Relaxed structures from a DFT study of Si substituting for Mo at the coincidence interface of tetragonal MoSi2(110) with N-terminated TiN(111)

They can include metastable forms and reference structures, such as a clean host or a free molecule. Learned potentials proposed many of the starting structures, and made any amorphous part.

A slab (Mo25N36Si53Ti27, net moment 0.8 μB), relaxed in r2SCAN with the first 30 atoms held:
141
Lattice="9.0347 0 0 4.4959 7.8367 0 0 0 35.65" pbc="T T F"
Ti 1.481 0.875 12.351
Ti 4.508 0.895 12.445
Ti 7.517 0.874 12.396
Ti 2.994 3.488 12.399
Ti 5.972 3.499 12.375
Ti 9.009 3.476 12.351
Ti 4.486 6.066 12.375
Ti 10.533 6.091 12.445
Ti 7.482 6.087 12.453
N 2.892 0.066 13.424
N 4.514 2.606 13.414
N 9.011 5.101 13.424
N 6.029 5.245 13.409
N 12.02 5.245 13.414
N 6.098 0.053 13.511
N 10.524 2.616 13.512
N 0.005 0.003 13.567
N 7.52 2.629 13.567
Mo 9.047 1.76 15.047
Si 2.433 0.372 15.161
Si 6.674 0.386 15.235
Si 2.192 3.023 15.203
Si 6.799 3.035 15.232
Si 9.047 4.551 15.161
Si 4.495 7.013 15.232
Mo 4.515 1.828 15.449
Mo 11.346 5.633 15.449
Mo 6.718 5.645 15.455
Si 4.536 4.381 15.595
Si 8.975 6.952 15.67
N 2.998 0.001 6.501
N 6.01 0.002 6.505
N 9.02 0.001 6.502
N 4.497 2.613 6.504
N 7.507 2.613 6.502
N 10.519 2.613 6.5
N 5.995 5.226 6.502
N 9.007 5.226 6.501
N 12.018 5.227 6.504
Ti 2.991 1.741 7.242
Ti 6 1.741 7.247
Ti 9.014 1.741 7.234
Ti 4.49 4.354 7.247
Ti 7.501 4.354 7.242
Ti 10.512 4.355 7.242
Ti 5.989 6.966 7.242
Ti 9 6.966 7.247
Ti 12.01 6.965 7.247
N 1.497 0.873 8.787
N 4.506 0.868 8.789
N 7.514 0.873 8.792
N 2.989 3.485 8.782
N 6.004 3.486 8.78
N 9.016 3.49 8.787
N 4.491 6.099 8.78
N 7.51 6.103 8.783
N 10.509 6.103 8.789
Ti 3.012 0.008 9.9
Ti 6.017 0.006 9.921
Ti 9.022 0 9.893
Ti 4.508 2.617 9.909
Ti 7.507 2.615 9.893
Ti 10.534 2.622 9.878
Ti 6.01 5.234 9.899
Ti 9.019 5.235 9.9
Ti 12.027 5.234 9.909
N 2.994 1.748 11.124
N 6.013 1.745 11.139
N 9.014 1.741 11.129
N 7.511 4.358 11.121
N 10.519 4.354 11.124
N 5.997 6.973 11.121
N 12.02 6.974 11.139
N 4.494 4.357 11.151
N 9.01 6.972 11.154
Si 10.125 2.385 17.501
Si 3.377 1.128 17.616
Si 7.934 1.116 17.56
Si 5.642 2.396 17.617
Mo 7.9 3.698 17.587
Si 10.173 4.994 17.614
Si 12.401 6.329 17.617
Mo 5.618 7.638 17.588
Mo 3.364 3.702 17.665
Si 5.654 5.029 17.669
Si 7.863 6.308 17.709
Mo 10.165 7.641 17.658
Si 2.24 0.445 19.873
Si 6.775 0.445 19.893
Mo 4.516 1.746 19.889
Mo 9.032 1.753 19.863
Si 2.254 3.059 19.881
Si 6.788 3.062 19.858
Si 4.483 4.349 19.884
Si 9.014 4.348 19.869
Mo 6.76 5.669 19.889
Mo 11.277 5.675 19.887
Si 4.517 6.993 19.863
Si 9.037 6.988 19.898
Si 7.922 1.108 22.131
Si 5.627 2.398 22.145
Si 10.147 2.394 22.146
Mo 3.376 3.71 22.138
Mo 7.897 3.711 22.13
Si 10.164 5.024 22.14
Si 12.403 6.319 22.137
Mo 5.629 7.632 22.139
Mo 10.149 7.628 22.143
Si 3.393 1.102 22.152
Si 5.643 5.023 22.155
Si 7.876 6.32 22.155
Si 6.783 0.442 24.398
Mo 4.512 1.745 24.395
Mo 9.026 1.763 24.399
Si 2.275 3.061 24.42
Si 6.761 3.066 24.39
Si 4.502 4.362 24.414
Si 8.993 4.363 24.394
Mo 6.752 5.681 24.398
Mo 11.286 5.666 24.39
Si 4.51 6.989 24.418
Si 9.033 6.988 24.418
Si 2.258 0.441 24.476
Si 5.646 2.398 26.635
Si 10.084 2.453 26.627
Mo 3.379 3.715 26.625
Mo 7.861 3.738 26.587
Si 10.166 5.009 26.602
Mo 5.608 7.625 26.641
Mo 10.203 7.614 26.582
Si 7.883 1.126 26.67
Si 5.61 5.038 26.674
Si 7.897 6.328 26.716
Si 12.43 6.31 26.66
Si 3.603 1.101 26.9
Mo 2.075 1.816 28.701
Si 10.046 6.276 28.713
Si 8.926 2.875 28.752
Si 11.315 4.327 28.752
Si 6.629 7.11 28.805
Si 7.898 5.132 28.912

A slab (Mo26N36Si52Ti27, net moment 1.5 μB), relaxed in r2SCAN with the first 30 atoms held:
141
Lattice="9.0347 0 0 4.4959 7.8367 0 0 0 35.65" pbc="T T F"
Ti 1.481 0.875 12.351
Ti 4.508 0.895 12.445
Ti 7.517 0.874 12.396
Ti 2.994 3.488 12.399
Ti 5.972 3.499 12.375
Ti 9.009 3.476 12.351
Ti 4.486 6.066 12.375
Ti 10.533 6.091 12.445
Ti 7.482 6.087 12.453
N 2.892 0.066 13.424
N 4.514 2.606 13.414
N 9.011 5.101 13.424
N 6.029 5.245 13.409
N 12.02 5.245 13.414
N 6.098 0.053 13.511
N 10.524 2.616 13.512
N 0.005 0.003 13.567
N 7.52 2.629 13.567
Mo 9.047 1.76 15.047
Si 2.433 0.372 15.161
Si 6.674 0.386 15.235
Si 2.192 3.023 15.203
Si 6.799 3.035 15.232
Si 9.047 4.551 15.161
Si 4.495 7.013 15.232
Mo 4.515 1.828 15.449
Mo 11.346 5.633 15.449
Mo 6.718 5.645 15.455
Si 4.536 4.381 15.595
Si 8.975 6.952 15.67
N 2.998 0.001 6.501
N 6.01 0.002 6.505
N 9.02 0.001 6.502
N 4.497 2.613 6.504
N 7.507 2.613 6.502
N 10.519 2.613 6.5
N 5.995 5.226 6.502
N 9.007 5.226 6.501
N 12.018 5.227 6.504
Ti 2.991 1.741 7.241
Ti 6 1.741 7.247
Ti 9.014 1.741 7.234
Ti 4.49 4.354 7.247
Ti 7.501 4.354 7.242
Ti 10.512 4.355 7.242
Ti 5.989 6.966 7.242
Ti 9 6.966 7.247
Ti 12.01 6.965 7.247
N 1.497 0.873 8.787
N 4.506 0.868 8.789
N 7.514 0.873 8.792
N 2.989 3.485 8.782
N 6.004 3.486 8.78
N 9.016 3.49 8.787
N 4.491 6.099 8.78
N 7.51 6.104 8.783
N 10.509 6.103 8.789
Ti 3.012 0.008 9.9
Ti 6.017 0.006 9.92
Ti 9.022 0 9.893
Ti 4.508 2.617 9.909
Ti 7.507 2.615 9.893
Ti 10.534 2.622 9.878
Ti 6.01 5.234 9.899
Ti 9.019 5.235 9.9
Ti 12.027 5.234 9.91
N 2.994 1.747 11.124
N 6.013 1.745 11.139
N 9.014 1.741 11.129
N 7.512 4.358 11.121
N 10.519 4.354 11.124
N 5.997 6.973 11.121
N 12.019 6.974 11.139
N 4.494 4.357 11.151
N 9.01 6.972 11.154
Si 10.123 2.384 17.499
Si 3.377 1.128 17.614
Si 7.934 1.116 17.56
Si 5.641 2.395 17.616
Mo 7.9 3.698 17.59
Si 10.173 4.994 17.613
Si 12.4 6.328 17.615
Mo 5.618 7.639 17.591
Mo 3.364 3.702 17.667
Si 5.654 5.029 17.668
Si 7.862 6.307 17.709
Mo 10.165 7.641 17.661
Si 2.239 0.444 19.872
Si 6.774 0.445 19.893
Mo 4.514 1.746 19.892
Mo 9.032 1.752 19.869
Si 2.254 3.058 19.88
Si 6.789 3.062 19.856
Si 4.482 4.35 19.883
Si 9.013 4.347 19.867
Mo 6.759 5.668 19.893
Mo 11.277 5.675 19.89
Si 4.517 6.993 19.862
Si 9.037 6.988 19.899
Si 7.918 1.106 22.128
Si 5.626 2.397 22.142
Si 10.146 2.394 22.147
Mo 3.377 3.71 22.142
Mo 7.896 3.71 22.137
Si 10.166 5.027 22.132
Si 12.402 6.321 22.14
Mo 5.628 7.63 22.149
Mo 10.146 7.631 22.149
Si 3.393 1.102 22.153
Si 5.641 5.023 22.153
Si 7.876 6.319 22.155
Si 6.776 0.447 24.416
Mo 4.506 1.751 24.402
Mo 9.016 1.764 24.409
Si 2.278 3.073 24.41
Si 6.758 3.05 24.386
Si 4.498 4.365 24.418
Si 9.009 4.369 24.37
Mo 6.761 5.669 24.412
Mo 11.288 5.677 24.386
Si 4.512 6.99 24.421
Si 9.033 6.994 24.421
Si 2.254 0.441 24.47
Si 10.111 2.449 26.561
Mo 3.346 3.718 26.627
Mo 7.885 3.74 26.595
Si 10.169 5.039 26.603
Mo 10.183 7.626 26.603
Si 5.626 2.426 26.663
Si 5.6 5.028 26.68
Si 7.892 6.315 26.721
Si 12.429 6.309 26.656
Mo 5.624 7.61 26.658
Si 3.574 1.105 26.842
Si 7.873 1.075 26.79
Mo 2.015 1.721 28.658
Mo 8.673 2.611 28.675
Si 9.975 6.28 28.734
Si 11.049 4.2 28.785
Si 6.531 7.008 28.86
Si 7.853 5.062 28.965

A slab (Mo25N36Si53Ti27, net moment 0.7 μB), relaxed in r2SCAN with the first 30 atoms held:
141
Lattice="9.0347 0 0 4.4959 7.8367 0 0 0 35.65" pbc="T T F"
Ti 1.481 0.875 12.351
Ti 4.508 0.895 12.445
Ti 7.517 0.874 12.396
Ti 2.994 3.488 12.399
Ti 5.972 3.499 12.375
Ti 9.009 3.476 12.351
Ti 4.486 6.066 12.375
Ti 10.533 6.091 12.445
Ti 7.482 6.087 12.453
N 2.892 0.066 13.424
N 4.514 2.606 13.414
N 9.011 5.101 13.424
N 6.029 5.245 13.409
N 12.02 5.245 13.414
N 6.098 0.053 13.511
N 10.524 2.616 13.512
N 0.005 0.003 13.567
N 7.52 2.629 13.567
Mo 9.047 1.76 15.047
Si 2.433 0.372 15.161
Si 6.674 0.386 15.235
Si 2.192 3.023 15.203
Si 6.799 3.035 15.232
Si 9.047 4.551 15.161
Si 4.495 7.013 15.232
Mo 4.515 1.828 15.449
Mo 11.346 5.633 15.449
Mo 6.718 5.645 15.455
Si 4.536 4.381 15.595
Si 8.975 6.952 15.67
Si 7.508 0.869 5.582
N 6.149 0.082 6.399
N 8.88 0.088 6.396
N 7.513 2.448 6.396
N 4.51 2.606 6.536
N 10.511 2.608 6.532
N 6.006 5.232 6.465
N 9.002 5.23 6.462
N 12.019 5.242 6.536
N 7.495 7.831 6.462
Ti 7.504 4.348 7.212
Ti 5.984 6.971 7.212
Ti 9.01 6.972 7.207
Ti 2.994 1.737 7.277
Ti 4.497 4.358 7.278
Ti 10.511 4.359 7.277
Ti 5.901 1.804 7.499
Ti 9.118 1.802 7.477
Ti 12.015 6.847 7.499
N 1.493 0.858 8.731
N 4.507 0.852 8.732
N 6.019 3.493 8.724
N 9.001 3.494 8.731
N 4.504 6.109 8.724
N 7.508 6.102 8.696
N 10.495 6.111 8.732
N 7.511 0.871 8.834
N 2.992 3.486 8.776
Ti 3.015 0.016 9.883
Ti 1.509 2.627 9.934
Ti 4.487 2.631 9.947
Ti 2.995 5.209 9.947
Ti 5.993 5.224 9.879
Ti 9.028 5.233 9.883
Ti 6.026 0.011 9.981
Ti 9.014 0.012 9.957
Ti 7.514 2.602 9.957
N 2.995 1.734 11.135
N 9.019 1.744 11.145
N 7.511 4.369 11.115
N 10.508 4.362 11.135
N 6.007 6.967 11.115
N 9.004 6.969 11.145
N 6.006 1.747 11.153
N 4.503 4.362 11.162
N 12.018 6.966 11.153
Si 10.125 2.386 17.498
Si 3.378 1.13 17.613
Si 7.934 1.117 17.555
Si 5.642 2.397 17.615
Mo 7.9 3.7 17.591
Si 10.173 4.995 17.613
Si 12.399 6.329 17.615
Mo 5.618 7.639 17.591
Mo 3.366 3.704 17.669
Si 5.654 5.029 17.668
Si 7.863 6.308 17.708
Mo 10.165 7.642 17.661
Si 2.241 0.447 19.866
Si 6.775 0.446 19.89
Mo 4.517 1.749 19.893
Mo 9.033 1.754 19.868
Si 2.256 3.061 19.88
Si 6.789 3.065 19.857
Si 9.014 4.349 19.872
Si 4.483 4.351 19.886
Mo 6.76 5.67 19.893
Mo 11.275 5.676 19.892
Si 4.516 6.993 19.857
Si 9.038 6.99 19.898
Si 3.4 1.11 22.144
Si 7.914 1.11 22.122
Si 5.636 2.405 22.146
Si 10.149 2.399 22.139
Mo 3.378 3.713 22.149
Mo 7.897 3.713 22.138
Si 10.165 5.024 22.145
Si 12.398 6.319 22.133
Mo 5.629 7.631 22.135
Si 5.642 5.019 22.157
Si 7.879 6.318 22.151
Mo 10.148 7.632 22.152
Si 2.26 0.438 24.406
Si 6.774 0.449 24.414
Mo 4.517 1.758 24.408
Mo 9.02 1.752 24.378
Si 2.282 3.078 24.435
Si 6.775 3.06 24.448
Si 4.491 4.359 24.436
Si 8.991 4.353 24.395
Mo 6.755 5.662 24.407
Mo 11.283 5.671 24.409
Si 4.501 6.977 24.371
Si 9.036 7 24.416
Si 10.068 2.436 26.535
Mo 7.915 3.736 26.616
Si 10.098 5.065 26.59
Mo 5.633 7.642 26.556
Mo 10.171 7.6 26.63
Si 3.534 1.148 26.67
Si 7.919 1.108 26.694
Si 5.66 2.424 26.744
Mo 3.336 3.698 26.668
Si 5.634 5.041 26.726
Si 7.926 6.291 26.663
Si 12.483 6.325 26.668
Mo 1.938 1.296 28.463
Si 10.406 3.737 28.588
Si 11.162 5.979 28.658
Si 6.637 6.256 28.696
Si 8.604 7.694 28.675

A slab (Mo26N36Si52Ti27, net moment 1.4 μB), relaxed in r2SCAN with the first 30 atoms held:
141
Lattice="9.0347 0 0 4.4959 7.8367 0 0 0 35.65" pbc="T T F"
Ti 1.481 0.875 12.351
Ti 4.508 0.895 12.445
Ti 7.517 0.874 12.396
Ti 2.994 3.488 12.399
Ti 5.972 3.499 12.375
Ti 9.009 3.476 12.351
Ti 4.486 6.066 12.375
Ti 10.533 6.091 12.445
Ti 7.482 6.087 12.453
N 2.892 0.066 13.424
N 4.514 2.606 13.414
N 9.011 5.101 13.424
N 6.029 5.245 13.409
N 12.02 5.245 13.414
N 6.098 0.053 13.511
N 10.524 2.616 13.512
N 0.005 0.003 13.567
N 7.52 2.629 13.567
Mo 9.047 1.76 15.047
Si 2.433 0.372 15.161
Si 6.674 0.386 15.235
Si 2.192 3.023 15.203
Si 6.799 3.035 15.232
Si 9.047 4.551 15.161
Si 4.495 7.013 15.232
Mo 4.515 1.828 15.449
Mo 11.346 5.633 15.449
Mo 6.718 5.645 15.455
Si 4.536 4.381 15.595
Si 8.975 6.952 15.67
N 2.998 0.002 6.501
N 6.01 0.002 6.505
N 9.02 0.001 6.502
N 4.497 2.613 6.504
N 7.507 2.613 6.502
N 10.519 2.613 6.5
N 5.996 5.226 6.502
N 9.007 5.226 6.501
N 12.018 5.227 6.504
Ti 2.991 1.741 7.242
Ti 6 1.741 7.247
Ti 9.014 1.741 7.234
Ti 4.49 4.354 7.247
Ti 7.501 4.354 7.242
Ti 10.512 4.355 7.242
Ti 5.989 6.966 7.242
Ti 9 6.966 7.247
Ti 12.01 6.965 7.247
N 1.497 0.873 8.787
N 4.506 0.868 8.789
N 7.514 0.873 8.792
N 2.989 3.485 8.782
N 6.004 3.487 8.78
N 9.016 3.49 8.787
N 4.491 6.099 8.78
N 7.51 6.104 8.783
N 10.509 6.103 8.789
Ti 3.012 0.008 9.9
Ti 6.017 0.006 9.921
Ti 9.022 0 9.893
Ti 4.508 2.617 9.909
Ti 7.507 2.615 9.893
Ti 10.534 2.622 9.878
Ti 6.01 5.234 9.899
Ti 9.019 5.235 9.899
Ti 12.027 5.234 9.91
N 2.994 1.748 11.124
N 6.013 1.745 11.139
N 9.014 1.741 11.129
N 7.511 4.358 11.121
N 10.519 4.354 11.124
N 5.997 6.973 11.121
N 12.019 6.974 11.139
N 4.494 4.357 11.151
N 9.01 6.972 11.154
Si 10.124 2.384 17.499
Si 3.377 1.128 17.615
Si 7.934 1.116 17.56
Si 5.642 2.396 17.616
Mo 7.9 3.698 17.589
Si 10.174 4.995 17.615
Si 12.4 6.328 17.616
Mo 5.618 7.639 17.589
Mo 3.364 3.702 17.666
Si 5.654 5.029 17.668
Si 7.862 6.308 17.708
Mo 10.166 7.641 17.659
Si 2.239 0.444 19.871
Si 6.777 0.445 19.891
Mo 4.516 1.746 19.889
Mo 9.033 1.751 19.868
Si 2.254 3.058 19.881
Si 6.79 3.063 19.858
Si 4.481 4.349 19.883
Si 9.014 4.347 19.868
Mo 6.76 5.67 19.889
Mo 11.277 5.675 19.89
Si 4.516 6.992 19.864
Si 9.039 6.989 19.899
Si 7.919 1.106 22.132
Si 5.63 2.397 22.141
Mo 3.377 3.704 22.14
Mo 7.898 3.71 22.136
Si 5.641 5.021 22.138
Si 10.169 5.024 22.135
Mo 5.626 7.63 22.146
Mo 10.147 7.635 22.145
Si 3.393 1.104 22.15
Si 10.146 2.393 22.151
Si 7.878 6.319 22.151
Si 12.398 6.319 22.155
Si 6.78 0.441 24.434
Mo 4.517 1.742 24.407
Mo 9.028 1.759 24.416
Si 2.26 3.072 24.434
Si 6.767 3.056 24.39
Si 4.499 4.358 24.39
Si 9.021 4.361 24.396
Mo 6.757 5.662 24.39
Mo 11.294 5.678 24.387
Si 4.519 6.991 24.427
Si 9.057 6.988 24.39
Si 2.244 0.436 24.466
Si 7.912 6.311 26.53
Mo 3.392 3.742 26.593
Mo 7.898 3.755 26.615
Si 12.421 6.33 26.642
Mo 10.143 7.575 26.638
Si 7.911 1.087 26.749
Si 3.501 1.18 26.716
Si 5.666 2.393 26.666
Si 10.034 2.428 26.66
Si 5.58 5.019 26.695
Si 10.171 5.011 26.733
Mo 5.652 7.629 26.652
Mo 2.108 1.8 28.641
Si 6.969 5.312 28.61
Si 7.974 7.545 28.699
Mo 9.123 3.876 28.844
Si 2.507 4.22 28.822
Si 10.015 6.239 28.866
